Relaxed crystal structures

CuBe2ScO4 (P-3m1), relaxed in r2SCAN:
{"group": "P-3m1", "cell": {"a": 2.953, "c": 10.146}, "sites": [["Sc", "1a", 0, 0, 0], ["Cu", "1b", 0, 0, 0.5], ["O", "2d", "1/3", "2/3", 0.1119], ["Be", "2d", "1/3", "2/3", 0.2715], ["O", "2c", 0, 0, 0.3163]]}

CuBe3AlO5 (R-3m), relaxed in r2SCAN:
{"group": "R-3m", "cell": {"a": 2.753, "c": 73.129}, "sites": [["Al", "3a", 0, 0, 0], ["Al", "3b", 0, 0, 0.5], ["O", "6c", 0, 0, 0.3469], ["Be", "6c", 0, 0, 0.3693], ["O", "6c", 0, 0, 0.0428], ["Cu", "6c", 0, 0, 0.0685], ["O", "6c", 0, 0, 0.0942], ["Be", "6c", 0, 0, 0.4344], ["O", "6c", 0, 0, 0.4569], ["Be", "6c", 0, 0, 0.1308], ["O", "6c", 0, 0, 0.1531]]}
